Relaxed structures from a DFT study of gaseous BCl2(NSi2H6); name: dichloro(disilylamino)borane

They can include metastable forms and fragments. An ion may have rearranged or come apart. Learned potentials proposed many of the starting structures.

The neutral form of BCl2(NSi2H6) (1 B, 2 Cl, 6 H, 1 N and 2 Si atoms, singlet), relaxed in ωB97X-D3(BJ):
12
pbc="F F F"
B -0.779 0.515 -1.29
Cl 0.08 1.244 -2.651
Cl -2.536 0.385 -1.413
Si -1.015 -0.652 1.167
N -0.093 0.062 -0.155
Si 1.661 0.224 -0.099
H -1.735 -1.856 0.7
H -1.974 0.332 1.715
H -0.043 -1.031 2.215
H 2.283 -0.542 -1.201
H 2.049 1.648 -0.188
H 2.103 -0.329 1.199

The cation of BCl2(NSi2H6) (1 B, 2 Cl, 6 H, 1 N and 2 Si atoms, charge +1, doublet), relaxed in ωB97X-D3(BJ):
12
pbc="F F F"
B -0.824 0.544 -1.368
Cl -0.407 -0.198 -2.857
Cl -1.989 1.778 -1.124
Si -0.938 -1.029 1.036
N -0.103 0.068 -0.17
Si 1.634 0.57 0.121
H -2.007 -1.701 0.282
H -1.41 -0.053 2.037
H 0.145 -1.902 1.518
H 2.366 -0.576 -0.452
H 1.805 1.835 -0.609
H 1.728 0.664 1.587

The anion of BCl2(NSi2H6) (1 B, 2 Cl, 6 H, 1 N and 2 Si atoms, charge -1, doublet), relaxed in ωB97X-D3(BJ):
12
pbc="F F F"
B 0.917 0.401 -1.276
Cl 1.969 1.894 -0.9
Cl 1.946 -0.969 -2.019
Si -1.539 -0.239 -0.7
N 0.052 -0.023 -0.129
Si 0.602 -0.01 1.488
H -2.206 1.012 -1.161
H -1.651 -1.235 -1.801
H -2.384 -0.758 0.429
H 0.577 1.331 2.142
H 1.993 -0.522 1.601
H -0.276 -0.882 2.326

The neutral form of BCl(NSi2H6) (1 B, 1 Cl, 6 H, 1 N and 2 Si atoms, doublet), relaxed in ωB97X-D3(BJ):
11
pbc="F F F"
B -1.156 -0.535 1.346
Cl -2.626 -1.41 0.936
Si 1.217 0.773 0.903
N -0.229 -0.091 0.404
Si -0.484 -0.393 -1.315
H 1.209 0.902 2.374
H 2.412 0.021 0.453
H 1.23 2.109 0.263
H 0.687 0.206 -2.002
H -1.726 0.262 -1.777
H -0.534 -1.845 -1.585

The cation of BCl(NSi2H6) (1 B, 1 Cl, 6 H, 1 N and 2 Si atoms, charge +1, singlet), relaxed in ωB97X-D3(BJ):
11
pbc="F F F"
B -1.474 0.812 0.363
Cl -2.877 1.585 0.704
Si 1.182 0.537 1.025
N -0.353 0.197 0.088
Si -0.256 -1.046 -1.252
H 0.772 1.486 2.076
H 1.602 -0.777 1.537
H 2.113 1.107 0.04
H -1.593 -1.027 -1.871
H 0.067 -2.311 -0.575
H 0.818 -0.561 -2.133

The anion of BCl(NSi2H6) (1 B, 1 Cl, 6 H, 1 N and 2 Si atoms, charge -1, singlet), relaxed in ωB97X-D3(BJ):
11
pbc="F F F"
B -0.274 -0.056 0.452
Cl -2.031 -0.78 0.715
Si 0.458 0.496 2.253
N 0.324 0.046 -0.734
Si -0.046 -0.328 -2.323
H 0.54 -0.635 3.233
H 1.836 1.079 2.211
H -0.382 1.525 2.946
H 0.044 0.875 -3.219
H -1.397 -0.915 -2.62
H 0.928 -1.308 -2.914
